Relaxed structures: amorphous Al61P17B14Si8 oxide

A learned potential made each cell by melting and quenching, and DFT then relaxed it at 0 K.

A cell of the glass, with its volume free (Al23B5O63P6Si3), relaxed in r2SCAN+rVV10:
100
Lattice="10.1267 0 0 0 10.1267 0 0 0 10.1267" pbc="T T T"
O 5.365 7.254 0.149
O 2.552 1.067 0.416
O 2.497 3.836 0.529
Al 7.596 0.942 0.644
Al 1.092 7.741 0.578
O 7.269 2.626 0.717
O 0.08 9.253 0.793
O 7.598 5.362 0.966
Al 5.801 5.779 0.977
O 6.388 9.817 1.101
Si 2.792 2.36 1.31
O 0.007 6.134 1.252
Al 0.763 4.277 1.456
Si 7.82 3.82 1.608
O 9.058 0.992 1.66
B 9.999 10.121 1.801
O 4.241 2.524 1.941
O 1.488 2.646 2.317
O 9.299 3.631 2.3
O 1.7 7.718 2.327
O 4.868 5.339 2.423
O 4.111 7.918 2.633
Al 5.674 9.252 2.657
O 6.857 3.872 2.911
B 2.831 8.137 2.935
O 0.535 0.235 3.019
O 1.315 5.105 2.964
Al 9.862 2.007 3.139
Al 5.006 3.578 3.091
Al 0.106 6.466 3.1
O 6.384 7.592 3.073
O 4.34 0.2 3.276
O 9.364 8.233 3.277
O 6.837 0.047 3.7
Al 5.035 6.509 3.73
O 8.554 5.92 3.8
Al 7.903 7.584 3.921
O 8.303 1.963 4.131
Al 1.846 3.872 4.085
O 2.544 8.934 4.125
Al 0.605 8.98 4.231
O 3.606 3.801 4.294
Al 7.516 4.628 4.403
O 5.814 2.311 4.464
P 6.996 1.296 4.569
O 0.538 2.746 4.585
P 3.691 10.018 4.594
O 0.713 7.118 4.735
O 5.85 5.12 4.838
O 3.929 6.911 5.065
O 2.83 0.984 5.165
O 1.074 4.899 5.532
O 7.259 7.955 5.485
O 4.663 9.51 5.637
B 1.2 6.256 5.657
Al 4.672 3.91 5.767
O 0.456 9.844 5.757
O 8.305 4.197 5.949
O 7.099 0.86 6.029
Al 9.996 3.485 6.031
P 3.521 6.569 6.5
B 2.934 1.405 6.624
O 3.996 2.385 6.591
O 1.992 6.837 6.639
O 3.776 5.112 6.747
P 0.43 0.663 6.945
O 9.326 1.586 6.862
O 1.551 1.752 6.912
P 7.39 7.793 6.982
O 5.817 3.659 7.199
O 6.921 6.377 7.331
Al 7.277 4.634 7.433
O 8.768 8.229 7.397
Al 4.982 9.872 7.445
O 4.145 7.513 7.513
O 3.257 0.345 7.579
Al 7.589 1.388 7.689
O 0.302 3.828 7.711
O 6.423 8.77 7.727
B 4.902 2.586 7.796
O 5.736 1.386 8.027
O 0.484 10.03 8.266
O 8.081 3.075 8.359
O 8.657 5.253 8.719
O 3.951 2.977 8.787
P 9.381 3.87 8.771
Al 9.298 8.926 9.042
O 8.046 0.339 9.128
O 4.665 9.367 9.203
O 3.104 5.826 9.334
O 0.094 7.382 9.306
Al 3.86 7.412 9.304
Al 2.99 10.052 9.345
Si 3.732 4.363 9.604
Al 6.289 8.706 9.781
O 7.896 7.952 9.922
O 2.513 8.418 9.886
O 5.262 4.571 10.04
O 9.971 3.603 10.111
Al 8.851 6.471 10.093

A cell of the glass, with its volume free (Al22B5O64P7Si3), relaxed in r2SCAN+rVV10:
101
Lattice="10.5452 0 0 0 10.5452 0 0 0 10.5452" pbc="T T T"
Al 5.391 1.205 0.013
O 8.201 4.366 0.018
O 3.764 0.136 0.147
P 0.984 4.82 0.082
O 5.387 5.671 0.075
Al 2.934 9.057 0.063
O 9.195 1.466 0.223
O 6.576 7.843 0.396
O 0.505 3.423 0.471
Al 8.007 2.758 0.712
O 4.164 7.877 0.697
Al 9.662 10.368 0.873
Al 6.531 9.549 1.076
O 0.785 5.693 1.298
O 8.309 9.329 1.325
Si 8.911 7.681 1.407
Al 1.292 7.39 1.533
O 5.963 0.725 1.655
O 2.097 9.33 1.659
O 10.348 8.122 2.009
O 0.213 0.427 2.067
O 7.504 2.814 2.337
O 8.289 6.573 2.403
O 2.55 1.101 2.598
O 6.023 8.89 2.638
P 1.555 10.48 2.574
Al 6.154 1.945 2.974
O 2.59 4.483 3.021
O 2.207 6.988 3.152
Al 2.638 2.689 3.485
O 4.592 2.592 3.64
O 4.534 5.95 3.562
O 0.8 2.635 3.72
P 3.028 5.755 3.689
Al 8.801 5.787 3.852
O 3.881 8.683 3.87
O 1.351 9.837 3.936
P 5.352 8.855 3.957
O 7.396 4.696 4.35
O 10.231 4.807 4.37
Al 2.243 8.499 4.606
O 6.791 1.871 4.657
P 10.526 3.354 4.725
O 6.044 7.627 4.721
Al 5.833 5.685 4.813
O 5.754 10.046 4.822
O 9.169 2.662 4.919
B 4.283 2.972 5.107
Si 7.631 3.183 5.128
O 8.823 7.037 5.051
O 2.922 2.927 5.181
O 2.755 5.84 5.252
O 4.976 4.326 5.534
O 0.931 7.293 5.55
Al 7.432 7.837 5.843
Al 5.83 0.729 6.082
O 8.88 9.124 6.106
O 0.628 3.269 6.169
B 1.914 6.505 6.171
O 2.712 8.95 6.177
O 4.85 2.161 6.266
Al 9.943 7.635 6.415
O 6.763 6.223 6.464
O 7.321 3.51 6.678
O 7.342 0.746 6.962
O 1.852 1.03 6.999
Al 5.611 3.593 7.002
P 1.304 2.411 7.334
Si 8.092 9.951 7.269
Al 2.976 10.174 7.296
O 6.891 8.778 7.363
O 4.748 10.417 7.42
B 7.67 5.987 7.467
O 2.085 6.437 7.492
O 8.957 6.51 7.521
O 2.389 3.288 7.918
O 0.153 8.399 8.043
O 0.115 2.274 8.295
Al 5.573 9.256 8.487
O 5.053 4.079 8.568
Al 1.734 7.729 8.632
O 8.963 9.986 8.595
O 7.352 5.443 8.664
O 2.736 9.228 8.796
B 10.099 9.301 8.948
O 5.078 7.617 8.978
Al 3.446 3.758 9.217
O 0.138 5.271 9.418
Al 8.957 5.695 9.595
Al 6.432 4.405 9.826
O 6.132 10.214 9.896
Al 0.181 2.023 10.037
O 0.068 9.65 10.129
O 1.689 1.2 10.191
O 3.859 2.307 10.195
O 2.468 4.782 10.216
O 6.468 2.619 10.276
B 2.982 1.223 10.397
O 9.045 7.19 10.432
O 1.814 7.599 10.383
P 5.294 7.192 10.464

A cell of the glass, with its volume free (Al23B5O63P6Si3), relaxed in r2SCAN+rVV10:
100
Lattice="10.5459 0 0 0 10.5459 0 0 0 10.5459" pbc="T T T"
O 4.378 0.895 0.034
Al 8.561 1.819 0.088
Al 3.756 7.641 0.277
O 8.247 3.522 0.405
O 4.196 4.426 0.383
O 1.595 4.141 0.54
O 8.229 8.261 0.518
O 1.549 1.634 0.831
B 1.591 9.445 0.868
O 2.908 9.181 1.049
O 5.883 9.444 0.99
O 6.939 1.262 1.06
Si 5.459 0.507 1.151
Al 2.9 5.296 1.218
B 7.989 4.402 1.353
O 6.637 4.869 1.547
O 9.356 1.433 1.686
Si 7.191 8.785 1.718
O 0.626 9.757 1.699
O 4.083 6.776 1.78
Al 0.423 0.92 2.005
O 8.766 5.018 2.31
O 6.641 7.47 2.494
O 4.902 0.717 2.642
Al 7.917 1.024 2.608
O 7.847 9.828 2.751
O 2.552 4.861 2.899
Al 7.373 5.929 2.946
Al 4.743 7.228 3.354
O 0.871 1.44 3.597
O 7.766 2.107 3.945
O 5.683 5.672 3.854
Al 4.206 10.39 3.954
O 0.815 6.12 4.13
O 5.004 8.822 4.144
P 2.272 5.656 4.165
O 2.491 10.212 4.182
O 8.519 6.507 4.349
O 3.256 6.807 4.325
B 8.254 3.245 4.458
O 4.986 3.27 4.612
O 9.489 3.709 4.624
P 1.342 0.528 4.73
Al 9.889 5.398 4.692
O 7.264 4.27 4.903
P 5.755 4.552 4.91
O 0.171 10.192 5.146
B 8.155 7.432 5.341
O 2.41 4.729 5.397
O 4.944 0.464 5.457
O 6.863 7.63 5.574
Al 6.021 9.189 5.636
O 1.911 1.392 5.855
Al 5.112 2.104 5.985
O 9.2 8.078 6.017
O 7.469 10.143 6.061
O 5.195 5.084 6.24
Al 9.321 9.934 6.225
O 10.066 5.737 6.53
Al 3.536 4.525 6.671
O 6.629 2.513 6.793
O 9.133 0.999 6.966
O 3.803 2.772 7.08
O 10.437 3.325 7.24
O 5.009 8.976 7.163
Al 7.384 0.931 7.317
Al 10.304 7.554 7.437
Al 2.447 1.572 7.529
P 9.937 4.687 7.685
B 4.777 10.287 7.72
O 1.435 7.305 7.753
O 10.266 9.335 7.752
O 8.432 4.62 7.961
O 3.468 0.194 8.07
O 5.838 0.46 8.09
O 0.916 0.967 8.229
Al 9.888 1.947 8.236
Al 7.138 3.471 8.24
O 3.111 5.012 8.285
Al 5.375 7.984 8.662
O 0.253 5.175 8.829
O 7.086 8.248 8.826
O 8.043 2.074 8.859
Al 1.793 6.103 8.901
O 9.364 7.335 9.002
Si 0.208 10.238 8.987
O 5.736 4.011 9.095
O 2.49 2.636 9.293
Al 3.959 3.776 9.322
O 4.117 8.805 9.514
P 8.045 7.435 9.723
O 9.532 0.37 9.762
O 10.507 2.724 9.821
O 5.018 6.661 9.773
O 1.455 9.703 9.941
Al 3.298 10.259 9.889
O 7.477 6.085 10.068
P 1.355 2.822 10.431
Al 5.84 5.253 10.516
O 2.335 6.561 10.52

A cell of the glass, with its volume free (Al22B6O63P6Si3), relaxed in r2SCAN+rVV10:
100
Lattice="10.513 0 0 0 10.513 0 0 0 10.513" pbc="T T T"
O 3.257 0.651 0.066
O 9.125 8.762 0.094
O 8.284 1.235 0.159
O 1.595 7.198 0.448
B 10.418 4.176 0.578
Si 1.822 0.629 0.753
O 5.783 0.766 0.806
O 5.088 3.331 0.754
O 1.306 4.268 0.892
O 5.608 6.898 0.979
Al 5.546 5.039 1.316
Al 2.168 5.659 1.474
P 8.718 8.51 1.534
Al 7.405 0.846 1.694
O 1.516 1.738 1.795
O 7.983 7.218 1.816
O 4.648 9.028 1.839
O 2.146 9.641 1.815
O 3.841 5.275 1.937
Al 1.11 8.09 1.925
O 7.498 9.48 1.859
Al 4.91 1.983 1.961
O 9.837 4.014 1.996
Al 6.214 8.077 2.131
O 10.02 8.674 2.328
Al 0.945 3.163 2.589
O 6.753 4.69 2.624
P 3.595 9.782 2.572
O 8.844 0.994 2.73
O 3.835 0.716 2.813
O 6.413 1.784 2.895
O 1.626 6.709 2.853
Al 8.517 4.685 2.973
O 4.498 3.318 3.232
B 3.638 4.442 3.216
O 2.163 4.265 3.287
Al 6.321 3.265 3.832
O 6.05 7.967 3.865
O 3.315 8.957 3.857
Si 9.137 1.894 3.988
O 0.229 2.275 4.035
O 9.12 5.937 3.964
O 8.225 3.261 4.078
O 3.835 5.374 4.379
Al 2.023 5.837 4.433
O 1.334 9.979 4.972
B 9.024 6.63 5.088
O 8.162 7.758 5.195
P 2.385 8.91 5.164
O 1.884 7.502 5.254
P 6.613 7.72 5.254
O 9.188 1.114 5.438
O 5.916 3.562 5.538
Al 0.602 1.082 5.562
O 1.052 5.001 5.593
Al 5.004 5.06 5.687
O 6.191 6.345 5.742
O 1.981 2.017 6.012
O 9.7 6.359 6.227
O 6.169 8.799 6.215
O 3.407 9.148 6.254
O 4.304 1.707 6.383
B 0.117 5.332 6.459
B 3.026 1.559 6.701
O 3.878 5.308 6.979
O 6.904 0.905 7.104
Al 5.781 2.317 7.107
O 0.083 0.418 7.217
Al 8.77 0.752 7.175
O 10.481 4.753 7.719
Al 6.581 9.683 7.684
O 2.711 0.702 7.861
Al 3.455 9.579 7.919
O 8.398 9.651 7.879
O 6.273 3.86 8.079
P 3.461 5.764 8.349
O 2.032 6.259 8.333
O 8.958 2.033 8.39
Al 1.146 0.144 8.521
O 8.049 5.485 8.492
O 1.921 8.99 8.637
O 5.024 9.836 8.659
O 5.005 2.007 8.838
Si 9.621 5.576 8.81
O 4.324 6.983 8.799
O 10.031 7.233 8.752
B 7.168 4.5 9.007
O 6.911 8.043 9.003
Al 8.625 8.352 8.987
O 3.602 4.612 9.332
Al 1.252 7.497 9.254
Al 5.064 3.597 9.524
Al 5.822 6.933 9.745
P 8.799 2.385 9.845
Al 4.845 0.653 9.875
O 7.783 3.547 9.964
O 6.153 5.18 9.953
O 0.701 0.247 10.197
O 10.15 2.917 10.357
O 9.929 5.303 10.363

A cell of the glass, with its volume free (Al23B5O63P6Si3), relaxed in r2SCAN+rVV10:
100
Lattice="10.5151 0 0 0 10.5151 0 0 0 10.5151" pbc="T T T"
O 10.485 1.064 0.046
O 9.947 8.977 0.132
O 7.634 9.86 0.189
O 4.322 2.914 0.276
O 8.927 6.679 0.26
O 5.112 5.491 0.516
B 0.731 9.178 0.648
O 4.124 0.124 0.689
P 5.503 6.949 0.73
O 4.26 7.845 0.683
O 8.255 3.896 0.772
O 2.478 4.632 1.329
Si 7.203 0.109 1.568
O 6.503 1.536 1.58
B 9.154 3.796 1.789
Al 10.298 1.042 1.864
Al 3.809 3.597 1.93
Al 9.5 6.633 1.911
O 0.743 9.814 1.902
O 6.255 7.036 2.031
O 0.74 6.819 2.13
O 9.807 2.722 2.173
O 8.656 0.279 2.347
O 6.24 9.648 2.47
O 2.757 2.359 2.572
O 9.354 4.966 2.585
O 5.206 3.641 2.907
O 8.658 7.692 2.974
Al 6.095 2.207 3.161
O 0.871 1.19 3.35
Al 4.67 9.87 3.437
P 1.384 6.751 3.512
O 2.88 6.888 3.544
Al 6.768 8.006 3.476
B 1.987 1.946 3.553
Al 1.042 9.878 3.685
O 4.955 1.009 4.023
O 2.882 9.825 4.019
O 5.073 8.329 4.146
Al 8.344 0.161 4.24
O 7.545 1.796 4.21
O 0.979 5.454 4.228
O 0.735 7.976 4.248
Al 9.883 4.775 4.341
O 9.933 9.965 4.337
O 6.712 6.489 4.577
Al 9.321 8.261 4.6
O 7.634 9.114 4.665
O 8.017 4.302 4.774
O 2.317 2.141 4.933
Al 3.948 7.261 4.968
O 9.133 6.319 5.203
Al 4.043 1.736 5.354
O 10.199 3.327 5.394
P 7.684 5.714 5.372
B 2.555 9.444 5.437
Al 8.456 2.653 5.494
O 4.726 3.24 5.76
O 1.446 10.16 5.781
O 4.134 5.832 5.877
O 3.12 8.411 6.013
O 8.89 0.879 6.121
Al 1.241 2.882 6.235
O 9.633 8.635 6.377
Si 3.943 4.418 6.561
Al 0.004 0.15 6.653
O 3.967 0.631 6.748
O 7.307 5.538 6.829
O 7.379 2.737 6.926
O 2.407 3.983 6.859
O 6.263 10.453 7.317
Al 7.625 1.05 7.462
O 0.665 1.715 7.483
Al 6.704 4.14 7.705
P 4.862 0.146 7.9
O 4.952 4.392 7.92
P 9.68 8.389 7.859
O 10.339 7.077 8.203
O 10.39 9.752 8.262
O 8.323 8.467 8.554
O 4.265 9.489 8.665
O 8.481 1.095 8.884
O 5.073 1.311 8.944
O 8.943 4.57 9.079
Al 0.994 1.875 9.314
O 2.589 1.279 9.486
O 6.715 3.989 9.476
O 3.103 4.896 9.459
Al 9.937 5.941 9.494
Al 4.808 4.357 9.729
Al 9.305 10.459 9.816
O 1.115 3.463 10.015
B 8.007 4.129 9.984
O 6.422 7.393 10.095
Si 3.988 1.41 10.233
O 0.945 5.836 10.277
Al 8 8.136 10.283
Al 3.539 9.186 10.331
P 1.943 4.697 10.408
O 1.836 8.939 10.452

A cell of the glass, with its volume free (Al22B5O64P7Si3), relaxed in r2SCAN+rVV10:
101
Lattice="10.3231 0 0 0 10.3231 0 0 0 10.3231" pbc="T T T"
Al 9.441 3.001 0.049
O 5.69 5.088 0.002
Al 3.882 5.145 0.401
O 6.32 9.876 0.375
O 2.135 4.369 0.476
O 8.414 1.647 0.634
O 7.863 4.045 0.555
O 3.215 6.775 0.587
O 3.805 9.258 0.584
O 1.473 8.51 0.949
P 2.905 8.134 1.189
O 9.87 9.974 1.162
Al 9.95 8.141 1.321
O 0.146 6.262 1.396
O 10.04 3.601 1.655
Al 1.442 3.629 1.938
O 8.004 8.275 1.854
Al 9.115 0.909 2.11
O 5.339 2.031 2.066
O 4.148 4.644 2.142
B 7.197 7.151 2.09
Al 6.547 9.376 2.128
Al 8.501 4.466 2.248
O 5.858 7.643 2.155
O 7.572 5.925 2.34
O 2.194 2.203 2.617
O 7.344 0.652 2.732
O 3.255 8.08 2.665
P 6.56 2.017 3.018
O 7.567 3.12 2.993
Al 3.885 2.178 3.144
O 10.113 7.931 3.147
O 1.788 4.956 3.196
Al 0.466 6.245 3.257
O 9.946 1.489 3.444
Si 3.419 4.923 3.53
Al 4.774 7.717 3.617
O 5.418 9.578 3.656
O 9.53 5.065 3.891
Al 1.239 1.262 4.011
O 3.515 0.748 4.122
O 1.252 9.856 4.292
O 5.86 2.013 4.37
O 3.734 3.543 4.402
O 3.737 6.278 4.35
Si 0.266 8.642 4.558
O 6.148 7.259 4.718
P 4.446 10.061 4.83
O 1.16 7.195 4.883
O 3.774 8.674 5.026
O 5.793 4.829 5.082
B 9.06 5.026 5.193
O 1.291 2.542 5.315
Al 2.789 7.289 5.506
Al 5.327 3.211 5.615
O 7.999 5.835 5.557
P 6.46 6.091 5.618
O 9.461 8.882 5.638
O 5.011 0.235 6.1
O 9.594 4.27 6.217
Al 2.502 3.245 6.416
O 7.783 0.807 6.551
Al 0.001 2.485 6.609
O 6.792 3.071 6.574
O 2.514 5.007 6.657
O 2.46 0.386 6.8
O 0.08 0.685 6.821
O 4.101 2.617 6.77
O 6.041 6.364 7.036
Al 8.941 9.85 7.053
O 3.092 7.258 7.211
B 1.283 0.113 7.375
P 7.48 2.027 7.396
Al 3.874 1.001 7.668
O 8.871 2.683 7.815
O 1.312 2.916 7.798
O 8.056 8.489 7.804
P 2.753 5.933 7.898
O 9.25 6.383 7.939
Al 8.917 4.662 7.994
O 1.122 9.728 8.518
O 6.734 1.774 8.701
O 7.223 4.638 8.674
O 4.84 10.321 8.664
O 3.908 5.371 8.751
O 1.534 6.13 8.759
Al 5.924 6.274 8.819
P 8.601 7.475 8.792
O 8.865 0.147 8.895
B 1.66 2.189 8.983
O 2.901 1.755 9.088
O 5.125 7.753 9.258
O 9.969 4.392 9.415
O 7.458 6.924 9.624
Al 7.483 0.642 9.826
O 9.642 8.028 9.802
Si 4.998 9.225 9.759
Al 0.057 10.285 9.784
O 0.567 1.837 9.852
B 6.936 4.53 10.026
Al 0.807 5.475 10.216
